Relaxed structures from a DFT study of N2 adsorbed on amorphous SiO2 with 4.1 OH per nm²

They can include metastable forms and reference structures, such as a clean host or a free molecule. Learned potentials proposed many of the starting structures, and made any amorphous part.

A slab (H12N2O60Si29), relaxed in r2SCAN+rVV10 with the first 34 atoms held:
103
Lattice="12.0481 0 0 -0.1842 12.0409 0 0 0 28" pbc="T T F"
H 6.495 8.504 5
H 1.397 2.37 5.221
H 5.891 4.253 5.189
H 11.44 11.547 5.236
O 0.269 11.591 5.618
O 0.771 2.226 5.933
O 8.161 3.645 6.092
H 10.633 4.226 6.212
Si 6.606 3.958 6.436
Si 6.571 8.685 6.449
Si 0.771 0.764 6.654
O 7.192 10.182 6.744
H 2.94 4.14 6.884
Si 9.444 3.98 7.027
O 5.941 2.668 7.147
O 7.549 7.546 7.092
O 5.076 8.57 7.086
O 2.237 0.405 7.21
O 6.488 5.182 7.481
O 9.145 0.083 7.704
O 11.695 0.874 7.784
O 9.067 5.368 7.81
O 3.884 10.753 7.875
O 9.703 2.679 7.951
Si 7.654 6.183 7.968
Si 7.948 10.878 8
Si 3.326 0.06 8.346
Si 10.2 1.178 8.301
Si 4.285 9.267 8.312
O 8.806 9.659 8.647
O 2.967 8.441 8.835
O 6.863 11.426 9.101
O 5.329 9.28 9.562
O 2.308 11.819 9.685
Si 3.017 4.295 8.329
O 3.016 5.891 8.455
O 4.471 1.164 8.66
Si 5.367 2.514 8.669
O 4.385 3.746 8.989
O 1.807 3.593 9.152
O 7.322 6.419 9.536
Si 2.854 7.018 9.568
O 6.532 2.625 9.806
O 10.353 1.095 9.903
Si 9.196 9.472 10.215
O 1.409 6.781 10.271
O 10.682 9.995 10.498
O 11.73 3.276 10.552
O 4.136 7.026 10.574
Si 1.298 3.309 10.665
O 9 7.959 10.715
Si 7.106 11.49 10.705
O 9.044 3.178 10.785
Si 10.454 2.361 10.918
Si 4.96 8.4 10.91
O 7.965 0.861 11.032
Si 7.608 2.434 11.01
Si 7.655 7.081 10.966
Si 2.011 0.278 11.142
O 8.178 10.361 11.104
O 1.947 1.913 11.217
O 0.334 11.781 11.375
O 6.407 7.997 11.49
O 1.693 4.569 11.644
Si 1.178 6.119 11.738
O 5.863 11.323 11.725
O 3.963 9.254 11.846
Si 11.426 10.57 11.811
O 7.94 6.048 12.168
O 11.713 6.138 12.338
O 2.764 11.619 12.268
O 10.735 1.825 12.41
O 0.227 9.309 12.361
O 7.121 2.756 12.518
O 1.964 7.168 12.711
O 10.364 11.217 12.878
Si 3.368 10.272 12.956
Si 1.171 8.447 13.366
Si 5.949 11.276 13.378
Si 10.293 0.693 13.469
H 8.004 10.395 13.46
Si 8.24 6.452 13.729
O 8.735 0.931 13.796
Si 11.195 6.595 13.831
O 9.704 7.181 13.754
Si 7.375 1.85 13.872
O 2.279 9.493 13.882
O 7.133 10.262 13.853
O 4.572 10.669 13.937
O 6.218 0.727 13.951
H 7.023 8.325 14.137
N 2.055 2.41 14.421
O 7.111 7.388 14.371
O 0.149 7.748 14.418
N 1.355 3.234 14.572
O 8.358 5.099 14.624
O 11.231 0.935 14.768
H 11.833 4.657 14.831
O 11.117 5.301 14.818
H 9.27 4.92 14.912
H 7.548 3.695 15.067
O 7.311 2.753 15.182
H 11.06 0.427 15.563

A slab (H12N2O60Si29), relaxed in r2SCAN+rVV10 with the first 34 atoms held:
103
Lattice="12.0481 0 0 -0.1842 12.0409 0 0 0 28" pbc="T T F"
H 6.495 8.504 5
H 1.397 2.37 5.221
H 5.891 4.253 5.189
H 11.44 11.547 5.236
O 0.269 11.591 5.618
O 0.771 2.226 5.933
O 8.161 3.645 6.092
H 10.633 4.226 6.212
Si 6.606 3.958 6.436
Si 6.571 8.685 6.449
Si 0.771 0.764 6.654
O 7.192 10.182 6.744
H 2.94 4.14 6.884
Si 9.444 3.98 7.027
O 5.941 2.668 7.147
O 7.549 7.546 7.092
O 5.076 8.57 7.086
O 2.237 0.405 7.21
O 6.488 5.182 7.481
O 9.145 0.083 7.704
O 11.695 0.874 7.784
O 9.067 5.368 7.81
O 3.884 10.753 7.875
O 9.703 2.679 7.951
Si 7.654 6.183 7.968
Si 7.948 10.878 8
Si 3.326 0.06 8.346
Si 10.2 1.178 8.301
Si 4.285 9.267 8.312
O 8.806 9.659 8.647
O 2.967 8.441 8.835
O 6.863 11.426 9.101
O 5.329 9.28 9.562
O 2.308 11.819 9.685
Si 3.019 4.296 8.329
O 3.016 5.893 8.454
O 4.471 1.165 8.66
Si 5.368 2.515 8.67
O 4.389 3.75 8.983
O 1.813 3.598 9.159
O 7.321 6.417 9.537
Si 2.852 7.019 9.567
O 6.529 2.62 9.813
O 10.351 1.091 9.902
Si 9.195 9.471 10.215
O 1.406 6.781 10.269
O 11.729 3.273 10.541
O 10.681 9.993 10.502
O 4.132 7.029 10.575
Si 1.297 3.308 10.669
O 8.999 7.958 10.715
Si 7.106 11.49 10.704
O 9.044 3.181 10.765
Si 10.451 2.362 10.909
Si 4.958 8.402 10.91
O 7.968 0.859 11.036
Si 7.614 2.433 11.009
Si 7.653 7.081 10.967
Si 2.01 0.28 11.142
O 8.177 10.359 11.104
O 1.947 1.914 11.22
O 0.333 11.781 11.37
O 6.403 7.995 11.49
O 1.672 4.57 11.653
Si 1.169 6.122 11.736
O 5.862 11.323 11.723
O 3.963 9.255 11.848
Si 11.428 10.571 11.812
O 7.934 6.052 12.175
O 11.703 6.152 12.335
O 2.761 11.619 12.27
O 10.721 1.832 12.402
N 4.678 4.448 12.382
O 0.231 9.311 12.362
O 7.158 2.757 12.527
O 1.961 7.166 12.711
O 10.372 11.219 12.885
Si 3.369 10.274 12.957
N 4.773 5.015 13.311
Si 1.174 8.448 13.366
Si 5.952 11.28 13.376
Si 10.312 0.699 13.472
H 8.015 10.419 13.491
Si 8.227 6.47 13.734
O 8.756 0.926 13.822
Si 11.189 6.606 13.829
O 9.698 7.187 13.76
O 6.232 0.732 13.945
Si 7.397 1.848 13.879
O 2.284 9.492 13.884
O 7.135 10.266 13.854
O 4.573 10.677 13.936
H 7.028 8.357 14.13
O 7.106 7.42 14.365
O 0.149 7.751 14.419
O 8.329 5.121 14.64
O 11.279 0.959 14.744
O 11.104 5.31 14.818
H 11.835 4.694 14.895
H 9.235 4.932 14.932
H 7.531 3.702 15.071
O 7.32 2.754 15.187
H 11.202 0.394 15.515

A slab (H12N2O60Si29), relaxed in r2SCAN+rVV10 with the first 34 atoms held:
103
Lattice="12.0481 0 0 -0.1842 12.0409 0 0 0 28" pbc="T T F"
H 6.495 8.504 5
H 1.397 2.37 5.221
H 5.891 4.253 5.189
H 11.44 11.547 5.236
O 0.269 11.591 5.618
O 0.771 2.226 5.933
O 8.161 3.645 6.092
H 10.633 4.226 6.212
Si 6.606 3.958 6.436
Si 6.571 8.685 6.449
Si 0.771 0.764 6.654
O 7.192 10.182 6.744
H 2.94 4.14 6.884
Si 9.444 3.98 7.027
O 5.941 2.668 7.147
O 7.549 7.546 7.092
O 5.076 8.57 7.086
O 2.237 0.405 7.21
O 6.488 5.182 7.481
O 9.145 0.083 7.704
O 11.695 0.874 7.784
O 9.067 5.368 7.81
O 3.884 10.753 7.875
O 9.703 2.679 7.951
Si 7.654 6.183 7.968
Si 7.948 10.878 8
Si 3.326 0.06 8.346
Si 10.2 1.178 8.301
Si 4.285 9.267 8.312
O 8.806 9.659 8.647
O 2.967 8.441 8.835
O 6.863 11.426 9.101
O 5.329 9.28 9.562
O 2.308 11.819 9.685
Si 3.018 4.295 8.329
O 3.016 5.891 8.456
O 4.471 1.164 8.66
Si 5.368 2.514 8.67
O 4.386 3.746 8.989
O 1.809 3.593 9.153
O 7.322 6.419 9.536
Si 2.854 7.019 9.569
O 6.531 2.623 9.81
O 10.354 1.095 9.902
Si 9.197 9.471 10.214
O 1.409 6.781 10.273
O 11.73 3.278 10.549
O 10.684 9.993 10.497
O 4.136 7.027 10.575
Si 1.298 3.309 10.665
O 9.001 7.958 10.714
Si 7.107 11.49 10.705
O 9.045 3.179 10.781
Si 10.454 2.362 10.915
Si 4.961 8.4 10.911
O 7.968 0.861 11.033
Si 7.61 2.433 11.012
Si 7.656 7.081 10.966
Si 2.011 0.279 11.142
O 8.18 10.361 11.103
O 1.947 1.914 11.218
O 0.335 11.781 11.373
O 6.408 7.997 11.49
O 1.693 4.569 11.644
Si 1.18 6.119 11.739
O 5.865 11.324 11.726
O 3.965 9.255 11.847
Si 11.429 10.568 11.809
O 7.941 6.048 12.169
O 11.715 6.139 12.341
O 2.765 11.62 12.268
O 10.735 1.827 12.406
O 0.233 9.308 12.358
O 7.132 2.754 12.523
O 1.967 7.167 12.713
O 10.368 11.214 12.878
Si 3.37 10.274 12.957
Si 1.174 8.448 13.365
Si 5.953 11.275 13.379
Si 10.306 0.692 13.467
H 8.008 10.393 13.468
Si 8.241 6.453 13.73
O 8.749 0.929 13.804
Si 11.196 6.598 13.833
O 9.706 7.183 13.754
Si 7.388 1.847 13.876
O 2.282 9.495 13.882
O 7.134 10.256 13.852
O 4.574 10.672 13.937
O 6.231 0.724 13.954
H 7.024 8.325 14.136
N 2.149 2.503 14.443
O 7.112 7.389 14.371
O 0.151 7.752 14.418
N 1.414 3.295 14.597
O 8.361 5.1 14.626
O 11.261 0.936 14.753
O 11.119 5.307 14.823
H 11.843 4.672 14.85
H 9.272 4.923 14.915
H 7.556 3.694 15.07
O 7.323 2.751 15.186
H 11.152 0.379 15.525

A slab (H12N2O60Si29), relaxed in r2SCAN+rVV10 with the first 34 atoms held:
103
Lattice="12.0481 0 0 -0.1842 12.0409 0 0 0 28" pbc="T T F"
H 6.495 8.504 5
H 1.397 2.37 5.221
H 5.891 4.253 5.189
H 11.44 11.547 5.236
O 0.269 11.591 5.618
O 0.771 2.226 5.933
O 8.161 3.645 6.092
H 10.633 4.226 6.212
Si 6.606 3.958 6.436
Si 6.571 8.685 6.449
Si 0.771 0.764 6.654
O 7.192 10.182 6.744
H 2.94 4.14 6.884
Si 9.444 3.98 7.027
O 5.941 2.668 7.147
O 7.549 7.546 7.092
O 5.076 8.57 7.086
O 2.237 0.405 7.21
O 6.488 5.182 7.481
O 9.145 0.083 7.704
O 11.695 0.874 7.784
O 9.067 5.368 7.81
O 3.884 10.753 7.875
O 9.703 2.679 7.951
Si 7.654 6.183 7.968
Si 7.948 10.878 8
Si 3.326 0.06 8.346
Si 10.2 1.178 8.301
Si 4.285 9.267 8.312
O 8.806 9.659 8.647
O 2.967 8.441 8.835
O 6.863 11.426 9.101
O 5.329 9.28 9.562
O 2.308 11.819 9.685
Si 3.018 4.295 8.329
O 3.013 5.892 8.454
O 4.471 1.165 8.66
Si 5.368 2.515 8.671
O 4.388 3.748 8.985
O 1.811 3.595 9.159
O 7.321 6.418 9.536
Si 2.851 7.019 9.567
O 6.529 2.62 9.813
O 10.353 1.093 9.902
Si 9.195 9.471 10.215
O 1.406 6.781 10.272
O 11.73 3.274 10.547
O 10.682 9.992 10.502
O 4.132 7.03 10.574
Si 1.298 3.307 10.669
O 8.999 7.958 10.715
Si 7.107 11.491 10.704
O 9.044 3.181 10.769
Si 10.452 2.362 10.912
Si 4.959 8.401 10.91
O 7.968 0.86 11.035
Si 7.613 2.433 11.011
Si 7.654 7.08 10.966
Si 2.011 0.279 11.142
O 8.178 10.36 11.104
O 1.949 1.913 11.22
O 0.335 11.779 11.372
O 6.404 7.992 11.491
O 1.683 4.568 11.651
Si 1.175 6.12 11.739
O 5.864 11.323 11.725
O 3.965 9.255 11.848
Si 11.43 10.569 11.811
O 7.94 6.049 12.172
O 11.71 6.144 12.342
O 2.764 11.619 12.269
O 10.723 1.828 12.403
N 4.818 4.66 12.449
O 0.233 9.308 12.36
O 7.155 2.753 12.529
O 1.965 7.165 12.713
O 10.374 11.215 12.886
Si 3.371 10.274 12.957
Si 1.176 8.448 13.366
Si 5.954 11.276 13.377
Si 10.313 0.695 13.472
N 4.639 5.006 13.47
H 8.014 10.408 13.483
Si 8.233 6.462 13.731
O 8.757 0.922 13.82
Si 11.194 6.604 13.833
O 9.702 7.183 13.759
O 6.234 0.726 13.949
Si 7.398 1.843 13.881
O 2.284 9.493 13.884
O 7.135 10.258 13.853
O 4.575 10.674 13.937
H 7.025 8.343 14.129
O 7.107 7.405 14.363
O 0.153 7.751 14.421
O 8.338 5.111 14.633
O 11.277 0.954 14.746
O 11.108 5.313 14.829
H 11.846 4.708 14.923
H 9.243 4.926 14.932
H 7.537 3.695 15.073
O 7.323 2.749 15.189
H 11.196 0.392 15.518
